Relaxed surfaces of CaTe2 (Pa-3)

Miller indices refer to the conventional cell with roughly a = 7.5 Å. A slab's termination, or an adsorbate's site, needn't be the most stable one. Unless it was free, the lattice is the bulk crystal's, which may come from another functional.

A (100) slab (8 Ca and 16 Te atoms), relaxed in r2SCAN+rVV10:
24
Lattice="7.5223 0 0 0 7.5223 0 0 0 27.9023" pbc="T T F"
Te 2.956 2.861 7.424
Te 0.805 6.622 7.424
Ca 0.115 3.737 8.456
Ca 3.646 7.498 8.456
Te 6.71 0.739 8.971
Te 4.574 4.5 8.971
Te 2.944 0.86 11.342
Te 0.817 4.621 11.342
Ca 7.453 0.073 12
Ca 3.83 3.834 12
Te 6.744 3.014 12.938
Te 4.54 6.775 12.938
Te 2.982 3.014 14.965
Te 0.779 6.775 14.965
Ca 3.692 0.073 15.902
Ca 0.069 3.834 15.902
Te 6.705 0.86 16.56
Te 4.578 4.621 16.56
Te 2.949 0.739 18.931
Te 0.813 4.5 18.931
Ca 3.877 3.737 19.446
Ca 7.407 7.498 19.446
Te 6.717 2.861 20.479
Te 4.567 6.622 20.479

A (201) slab (16 Ca and 32 Te atoms), relaxed in r2SCAN+rVV10 with the first 29 atoms held:
48
Lattice="7.5223 0 0 0 16.8204 0 0 0 31.5884" pbc="T T F"
Te 2.962 14.781 11.841
Te 6.723 12.132 12.304
Te 0.799 7.801 12.556
Ca 3.761 6.728 12.914
Ca 0 15.138 12.914
Te 6.723 5.656 13.271
Te 0.799 1.325 13.523
Te 4.561 15.496 13.986
Te 2.962 11.165 14.238
Ca 3.761 1.682 14.596
Ca 0 10.092 14.596
Te 4.561 9.02 14.953
Te 2.962 4.689 15.205
Te 6.723 2.04 15.668
Te 0.799 14.529 15.92
Ca 0 5.046 16.278
Ca 3.761 13.456 16.278
Te 6.723 12.384 16.635
Te 0.799 8.053 16.887
Te 4.561 5.404 17.35
Te 2.962 1.073 17.602
Ca 0 0 17.96
Ca 3.761 8.41 17.96
Te 4.561 15.748 18.317
Te 2.962 11.417 18.569
Te 6.723 8.768 19.032
Te 0.799 4.437 19.284
Ca 3.761 3.364 19.642
Ca 0 11.774 19.642
Te 2.746 14.452 7.879
Te 4.499 12.324 8.214
Ca 7.427 13.413 8.714
Te 0.666 1.244 9.058
Ca 3.518 0.081 9.675
Te 6.548 16.056 10.029
Te 0.821 11.01 10.337
Te 2.921 4.588 10.817
Ca 3.737 11.89 11.204
Ca 0.057 3.355 11.313
Te 4.503 2.421 11.536
Te 6.691 2.305 19.95
Te 1.081 14.823 20.275
Te 4.6 11.888 20.761
Ca 4.162 14.872 21.268
Ca 0.211 0.487 22.23
Te 2.802 2.205 22.368
Te 7.148 14.178 22.559
Te 4.71 0.339 23.153

A (210) slab (16 Ca and 32 Te atoms), relaxed in r2SCAN+rVV10 with the first 28 atoms held:
48
Lattice="7.5223 0 0 0 16.8204 0 0 0 31.5884" pbc="T T F"
Te 2.962 2.04 11.841
Te 0.799 10.45 11.841
Ca 0 1.682 12.914
Ca 3.761 10.092 12.914
Te 4.561 1.325 13.986
Te 6.723 9.735 13.986
Te 4.561 5.656 14.238
Te 6.723 14.066 14.238
Ca 0 6.728 14.596
Ca 3.761 15.138 14.596
Te 2.962 7.801 14.953
Te 0.799 16.211 14.953
Te 0.799 3.722 15.205
Te 2.962 12.132 15.205
Ca 3.761 3.364 16.278
Ca 0 11.774 16.278
Te 6.723 3.007 17.35
Te 4.561 11.417 17.35
Te 6.723 7.338 17.602
Te 4.561 15.748 17.602
Ca 0 0 17.96
Ca 3.761 8.41 17.96
Te 2.962 1.073 18.317
Te 0.799 9.483 18.317
Te 2.962 5.404 18.569
Te 0.799 13.814 18.569
Ca 0 5.046 19.642
Ca 3.761 13.456 19.642
Te 4.158 1.834 7.349
Te 0.417 15.974 8.422
Ca 7.004 2.109 8.672
Te 2.325 3.434 8.689
Ca 3.305 16.732 9.617
Te 4.502 12.314 10.744
Te 6.414 16.459 10.708
Te 6.484 4.059 11.061
Ca 3.455 4.973 11.314
Ca 7.406 13.447 11.269
Te 0.587 6.293 11.448
Te 2.882 14.36 11.678
Te 6.654 13.018 20.677
Te 4.561 4.865 20.781
Te 6.69 0.912 20.931
Ca 3.696 1.852 21.198
Te 0.822 2.939 21.852
Te 2.934 15.61 21.893
Ca 7.318 15.198 22.562
Te 4.548 14.005 23.481

A (511) slab (32 Ca and 64 Te atoms), relaxed in r2SCAN+rVV10 with the first 58 atoms held:
96
Lattice="10.6382 0 0 5.3191 27.6388 0 0 0 29.8952" pbc="T T F"
Ca 2.66 0.512 11.898
Ca 7.979 0.512 11.898
Te 1.131 3.289 11.944
Te 9.109 11.555 11.853
Ca 5.319 14.331 11.898
Ca 10.638 14.331 11.898
Te 12.167 17.108 11.944
Te 9.508 25.374 11.853
Te 2.66 10.467 12.161
Te 5.319 2.201 12.252
Te 10.638 21.343 12.993
Te 2.66 13.078 13.084
Te 3.79 6.436 13.301
Ca 5.319 9.213 13.346
Ca 10.638 9.213 13.346
Te 4.189 20.256 13.301
Ca 7.979 23.032 13.346
Ca 13.298 23.032 13.346
Te 6.848 11.99 13.392
Te 11.769 25.809 13.392
Te 7.979 5.348 13.608
Te 5.319 24.721 13.699
Te 5.319 16.225 14.441
Te 7.979 7.959 14.531
Te 9.109 1.318 14.748
Te 9.508 15.137 14.748
Ca 5.319 4.095 14.794
Ca 10.638 4.095 14.794
Te 1.529 6.871 14.839
Ca 7.979 17.914 14.794
Ca 13.298 17.914 14.794
Te 6.45 20.691 14.839
Te 2.66 0.23 15.056
Te 10.638 19.603 15.147
Te 10.638 11.107 15.888
Te 2.66 2.841 15.979
Te 4.189 10.019 16.196
Ca 2.66 12.796 16.241
Ca 7.979 12.796 16.241
Te 9.109 23.838 16.196
Ca 5.319 26.615 16.241
Ca 10.638 26.615 16.241
Te 6.848 1.753 16.287
Te 11.769 15.572 16.287
Te 13.298 22.751 16.504
Te 5.319 14.485 16.595
Te 5.319 5.989 17.336
Te 13.298 25.361 17.427
Te 9.508 4.901 17.644
Te 3.79 18.72 17.644
Ca 2.66 7.677 17.689
Ca 7.979 7.677 17.689
Te 6.45 10.454 17.735
Ca 5.319 21.497 17.689
Ca 10.638 21.497 17.689
Te 6.848 24.274 17.735
Te 10.638 9.366 18.042
Te 7.979 17.632 17.951
Te 14.098 26.097 7.205
Te 7.963 25.53 7.905
Ca 9.899 0.914 8.577
Te 2.299 0.498 8.72
Te 9.193 21.757 8.881
Te 12.294 27.362 8.923
Ca 10.705 24.596 9.118
Te 13.351 20.546 9.187
Ca 5.328 24.416 9.158
Te 13.285 23.12 10.203
Te 3.738 16.561 10.343
Ca 10.674 19.522 10.509
Te 6.942 22.043 10.477
Te 8.001 15.458 10.631
Ca 5.265 19.323 10.561
Te 9.337 3.135 10.673
Te 5.397 26.46 11.523
Te 7.994 18.074 11.559
Te 7.97 20.285 18.692
Te 10.673 0.843 18.877
Ca 2.728 2.578 19.037
Te 11.995 18.898 18.963
Ca 7.947 2.479 19.058
Te 1.142 5.321 19.203
Te 9.557 27.393 19.193
Ca 5.393 16.757 19.255
Te 5.372 4.273 19.53
Te 10.654 23.215 20.419
Te 14.905 22.523 20.517
Ca 7.952 24.97 20.528
Ca 13.28 25.203 20.509
Te 6.445 0.276 20.796
Te 5.377 26.721 21.024
Ca 13.499 19.904 21.408
Ca 7.57 20.132 21.716
Te 5.285 18.117 21.943
Te 10.623 21.162 22.3
Te 6.341 22.903 22.314
